Relaxed structures from a DFT study of the gas-phase ligand exchange InF3 + SiH2Cl2 → InClF2 + SiH2ClF

They can include metastable forms and fragments. Learned potentials proposed many of the starting structures.

The products' complex (2 Cl, 3 F, 2 H, 1 In and 1 Si atoms, singlet), relaxed in ωB97X-D3(BJ):
9
pbc="F F F"
In 0.794 0.672 -1.532
F -0.481 1.014 -2.934
F -1.34 -0.051 2.574
F 0.208 -1.021 -0.527
Cl 3.047 0.96 -1.658
Si -0.667 -0.6 1.206
H -1.849 -1.151 0.533
H 0.497 -1.307 1.752
Cl -0.207 1.484 0.586

The reactants' complex (2 Cl, 3 F, 2 H, 1 In and 1 Si atoms, singlet), relaxed in ωB97X-D3(BJ):
9
pbc="F F F"
In -0.963 -0.054 -1.664
F -0.045 -0.801 -3.186
F -2.475 1.13 -1.841
F -0.919 -1.145 -0.009
Cl 0.806 1.238 -0.339
Si 0.731 -0.043 1.383
H 1.292 -1.348 1.036
H -0.555 0.138 2.056
Cl 2.127 0.884 2.563

The products' complex (2 Cl, 3 F, 2 H, 1 In and 1 Si atoms, singlet), relaxed in ωB97X-D3(BJ):
9
pbc="F F F"
In 0.33 1.816 -0.148
F -0.707 2.669 -1.528
F 0.85 -0.064 -0.795
F -1.243 -2.479 0.854
Cl 1.886 2.818 1.173
Si -0.249 -1.481 0.053
H 1.039 -1.87 0.641
H -0.732 -1.674 -1.318
Cl -1.174 0.266 1.069
